Relaxed structures from a DFT study of the etch step (*O)3Si(OH) + HF(g) + MeOH(g) → (*O)3SiF + CH3OH(g) + H2O(g) (HF replacing OH, with MeOH as the proton's relay) on α-cristobalite SiO2(101) with 4.9 single silanols per nm²

They can include metastable forms and reference structures, such as a clean host or a free molecule. Learned potentials proposed many of the starting structures, and made any amorphous part.

A slab (CFH21O65Si32), relaxed in r2SCAN+rVV10 with the first 40 atoms held:
120
Lattice="12.8567 0 0 -2.0524 12.6918 0 0 0 25" pbc="T T F"
H 7.08 2.814 6
H 3.353 5.987 6
H -0.375 9.16 6
H 8.755 12.333 6
H 1.73 0.184 6.474
H 10.859 3.357 6.474
H 7.132 6.53 6.474
H 3.405 9.703 6.474
O 5.86 1.102 7.332
O 2.133 4.275 7.332
O 11.262 7.448 7.332
O 7.535 10.621 7.332
Si 6.589 2.542 7.355
Si 2.862 5.715 7.355
Si -0.866 8.888 7.355
Si 8.264 12.061 7.355
Si 2.254 0.295 7.843
O 9.267 0.518 7.774
Si 11.383 3.467 7.843
O 5.539 3.691 7.774
Si 7.656 6.64 7.843
O 1.812 6.864 7.774
Si 3.929 9.813 7.843
O 10.941 10.037 7.774
O 0 2.816 7.898
O 9.129 5.989 7.898
O 5.402 9.162 7.898
O 1.675 12.335 7.898
Si 5.232 0.017 8.345
O 2.383 1.84 8.29
Si 1.505 3.19 8.345
O 11.512 5.013 8.29
Si 10.634 6.363 8.345
O 7.785 8.186 8.29
Si 6.907 9.536 8.345
O 4.058 11.358 8.29
O 7.806 2.577 8.414
O 4.078 5.75 8.414
O 0.351 8.923 8.414
O 9.481 12.096 8.414
Si 9.105 1.719 8.838
O 10.406 2.675 8.865
Si 5.375 4.89 8.852
O 6.68 5.845 8.863
Si 1.653 8.067 8.851
O 2.953 9.024 8.863
Si 10.779 11.24 8.853
O -0.773 12.192 8.863
O 5.274 0.652 9.826
O 1.524 3.822 9.83
O 10.666 6.976 9.838
O 6.907 10.18 9.829
O 8.907 1.095 10.311
O 5.168 4.304 10.342
O 1.476 7.5 10.351
O 10.578 10.684 10.357
Si 4.609 0.42 11.271
O 0.111 2.177 11.299
Si 0.886 3.598 11.292
O 9.169 5.405 11.327
Si 10.024 6.773 11.302
O 5.545 8.503 11.3
Si 6.292 9.935 11.299
O 1.744 11.714 11.259
O 3.609 1.641 11.596
O -0.115 4.811 11.64
O 9.05 8.022 11.616
O 5.262 11.126 11.683
Si 9.443 1.35 11.811
Si 5.703 4.488 11.861
Si 1.985 7.712 11.875
Si -1.752 10.885 11.876
O 10.893 0.681 12.035
O 7.169 3.838 12.022
O 9.595 2.922 12.111
O 3.453 7.08 12.089
O -0.292 10.23 12.057
O 5.833 6.052 12.239
O 2.102 9.278 12.259
O -1.607 12.448 12.272
O 5.767 0.409 12.402
Si 12.416 1.105 12.383
O 2.065 3.615 12.405
Si 8.699 4.245 12.355
O 11.188 6.773 12.425
Si 4.997 7.427 12.392
O 7.484 9.991 12.392
Si 1.242 10.636 12.365
O 8.39 0.63 12.804
Si 3.387 2.748 12.759
O 4.674 3.717 12.847
Si -0.329 5.943 12.786
O 0.939 6.946 12.833
Si 8.8 9.132 12.763
Si 5.077 12.316 12.764
O 10.065 10.136 12.866
O -0.275 1.722 13.875
O 8.898 4.778 13.871
O 5.153 8.038 13.886
O 1.498 11.23 13.857
H 1.289 12.154 14.034
O 3.14 1.981 14.176
O -0.586 5.281 14.241
H 6.052 8.134 14.224
O 8.451 8.432 14.191
H 11.76 1.984 14.335
O 5.026 11.77 14.302
H 8.326 11.871 14.252
H 8.935 7.638 14.438
H 2.225 1.975 14.476
H 9.347 4.163 14.466
H 0.077 4.674 14.577
H 4.283 11.217 14.563
F 10.174 2.288 14.987
H 9.726 1.421 15.297
C 8.181 11.879 15.333
H 6.363 12.622 15.307
O 9.266 0.187 15.708
H 7.848 10.897 15.668
H 9.114 12.138 15.828

A slab (CFH21O65Si32), relaxed in r2SCAN+rVV10 with the first 40 atoms held:
120
Lattice="12.8567 0 0 -2.0524 12.6918 0 0 0 25" pbc="T T F"
H 7.08 2.814 6
H 3.353 5.987 6
H -0.375 9.16 6
H 8.755 12.333 6
H 1.73 0.184 6.474
H 10.859 3.357 6.474
H 7.132 6.53 6.474
H 3.405 9.703 6.474
O 5.86 1.102 7.332
O 2.133 4.275 7.332
O 11.262 7.448 7.332
O 7.535 10.621 7.332
Si 6.589 2.542 7.355
Si 2.862 5.715 7.355
Si -0.866 8.888 7.355
Si 8.264 12.061 7.355
Si 2.254 0.295 7.843
O 9.267 0.518 7.774
Si 11.383 3.467 7.843
O 5.539 3.691 7.774
Si 7.656 6.64 7.843
O 1.812 6.864 7.774
Si 3.929 9.813 7.843
O 10.941 10.037 7.774
O 0 2.816 7.898
O 9.129 5.989 7.898
O 5.402 9.162 7.898
O 1.675 12.335 7.898
Si 5.232 0.017 8.345
O 2.383 1.84 8.29
Si 1.505 3.19 8.345
O 11.512 5.013 8.29
Si 10.634 6.363 8.345
O 7.785 8.186 8.29
Si 6.907 9.536 8.345
O 4.058 11.358 8.29
O 7.806 2.577 8.414
O 4.078 5.75 8.414
O 0.351 8.923 8.414
O 9.481 12.096 8.414
Si 9.102 1.719 8.837
Si 5.377 4.893 8.848
O 10.406 2.671 8.867
O 6.681 5.846 8.863
Si 1.653 8.065 8.852
O 2.953 9.023 8.862
Si 10.778 11.239 8.856
O -0.772 12.19 8.863
O 5.254 0.646 9.834
O 1.535 3.804 9.838
O 10.668 6.975 9.838
O 6.938 10.185 9.823
O 8.866 1.097 10.305
O 5.173 4.32 10.343
O 1.484 7.489 10.35
O 10.57 10.692 10.363
O 5.548 8.464 11.217
Si 4.602 0.395 11.285
O 0.125 2.137 11.294
Si 0.906 3.555 11.302
O 9.217 5.358 11.317
Si 10.045 6.746 11.307
Si 6.302 9.893 11.269
O 1.767 11.673 11.262
O -0.104 4.766 11.648
O 9.043 7.971 11.635
O 3.604 1.604 11.655
O 5.251 11.063 11.651
Si 9.416 1.311 11.804
Si 5.714 4.503 11.857
Si 1.984 7.696 11.878
Si 11.08 10.879 11.892
O 10.869 0.64 11.971
O 7.177 3.845 12.018
O 3.464 7.088 12.102
O -0.314 10.225 12.062
O 9.573 2.874 12.152
O 5.85 6.061 12.261
O 2.088 9.262 12.26
O -1.649 12.433 12.318
O 5.778 0.373 12.405
Si 12.371 1.091 12.374
O 2.074 3.564 12.422
Si 8.712 4.225 12.357
O 11.215 6.752 12.42
Si 5.012 7.437 12.359
O 7.459 9.933 12.396
Si 1.216 10.617 12.369
Si 5.069 12.24 12.736
O 8.374 0.566 12.796
Si 3.419 2.742 12.8
O 4.69 3.737 12.841
Si -0.314 5.9 12.791
O 0.951 6.91 12.833
Si 8.788 9.091 12.772
O 10.046 10.099 12.863
O 12.442 1.78 13.84
O 5.23 8.138 13.817
O 8.893 4.767 13.874
O 1.306 11.27 13.853
O -0.567 5.227 14.24
H 6.129 8.083 14.17
O 8.423 8.393 14.197
H 2.174 11.49 14.204
O 4.89 11.629 14.249
H 11.614 1.881 14.339
O 3.324 2.1 14.283
H 6.774 2.208 14.328
H 9.412 4.185 14.448
H -0.107 4.406 14.435
H 5.051 10.685 14.358
H 2.599 1.493 14.459
H 8.941 7.631 14.473
F 10.011 2.36 15.053
H 9.191 1.835 15.334
H 7.832 0.362 15.355
C 6.862 2.078 15.409
O 7.987 1.239 15.744
H 5.943 1.645 15.803
H 7.042 3.044 15.874

A slab (CFH21O65Si32), relaxed in r2SCAN+rVV10 with the first 40 atoms held:
120
Lattice="12.8567 0 0 -2.0524 12.6918 0 0 0 25" pbc="T T F"
H 7.08 2.814 6
H 3.353 5.987 6
H -0.375 9.16 6
H 8.755 12.333 6
H 1.73 0.184 6.474
H 10.859 3.357 6.474
H 7.132 6.53 6.474
H 3.405 9.703 6.474
O 5.86 1.102 7.332
O 2.133 4.275 7.332
O 11.262 7.448 7.332
O 7.535 10.621 7.332
Si 6.589 2.542 7.355
Si 2.862 5.715 7.355
Si -0.866 8.888 7.355
Si 8.264 12.061 7.355
Si 2.254 0.295 7.843
O 9.267 0.518 7.774
Si 11.383 3.467 7.843
O 5.539 3.691 7.774
Si 7.656 6.64 7.843
O 1.812 6.864 7.774
Si 3.929 9.813 7.843
O 10.941 10.037 7.774
O 0 2.816 7.898
O 9.129 5.989 7.898
O 5.402 9.162 7.898
O 1.675 12.335 7.898
Si 5.232 0.017 8.345
O 2.383 1.84 8.29
Si 1.505 3.19 8.345
O 11.512 5.013 8.29
Si 10.634 6.363 8.345
O 7.785 8.186 8.29
Si 6.907 9.536 8.345
O 4.058 11.358 8.29
O 7.806 2.577 8.414
O 4.078 5.75 8.414
O 0.351 8.923 8.414
O 9.481 12.096 8.414
Si 9.11 1.721 8.846
Si 10.775 11.236 8.85
O 10.407 2.68 8.864
Si 5.378 4.893 8.857
O 6.681 5.847 8.863
Si 1.65 8.065 8.856
O 2.953 9.021 8.863
O -0.774 12.187 8.865
O 1.526 3.857 9.807
O 10.658 7.007 9.823
O 6.946 10.183 9.818
O 5.223 0.614 9.853
O 8.945 1.137 10.344
O 10.523 10.659 10.333
O 5.208 4.331 10.366
O 1.464 7.492 10.355
O 0.158 2.145 11.234
O 9.204 5.354 11.248
O 5.489 8.508 11.215
Si 4.612 0.411 11.337
Si 0.881 3.594 11.255
Si 9.996 6.767 11.268
Si 6.278 9.92 11.253
O 1.765 11.701 11.413
O -0.178 4.765 11.6
O 8.979 7.971 11.61
O 5.254 11.126 11.584
O 3.633 1.641 11.7
Si 11.068 10.835 11.848
Si 9.461 1.365 11.862
Si 5.688 4.548 11.901
Si 1.938 7.693 11.894
O -0.335 10.156 11.961
O 10.93 0.763 12.114
O 3.42 7.091 12.12
O 9.548 2.931 12.233
O 7.157 3.926 12.158
O -1.623 12.396 12.231
O 2.063 3.672 12.348
O 5.809 6.114 12.277
O 2.042 9.248 12.301
O 5.822 0.421 12.425
Si 12.489 1.099 12.366
Si 8.709 4.3 12.378
O 11.157 6.775 12.393
Si 4.96 7.485 12.365
O 7.429 9.953 12.386
Si 1.149 10.594 12.434
Si -0.385 5.898 12.743
Si 5.11 12.259 12.722
O 8.411 0.584 12.816
Si 3.353 2.807 12.798
O 0.9 6.871 12.829
Si 8.751 9.097 12.754
O 10.026 10.085 12.837
O 4.65 3.778 12.873
O -0.137 1.77 13.83
O 5.167 8.211 13.813
O 8.947 4.94 13.859
O 1.066 11.107 13.949
H 0.776 1.763 14.158
O 2.911 2.21 14.23
H 9.868 4.942 14.159
O -0.756 5.186 14.162
H 6.069 8.186 14.163
O 8.381 8.394 14.175
H 4.878 10.597 14.237
O 5.004 11.554 14.195
H -0.324 4.35 14.368
H 8.825 7.571 14.402
H 1.645 11.737 14.4
H 6.629 2.198 14.46
H 3.456 1.553 14.706
F 4.295 0.35 15.436
H 6.969 0.062 15.504
C 6.974 2.061 15.487
H 8.06 2.126 15.526
H 5.279 0.558 15.729
O 6.547 0.785 16.013
H 6.538 2.825 16.125
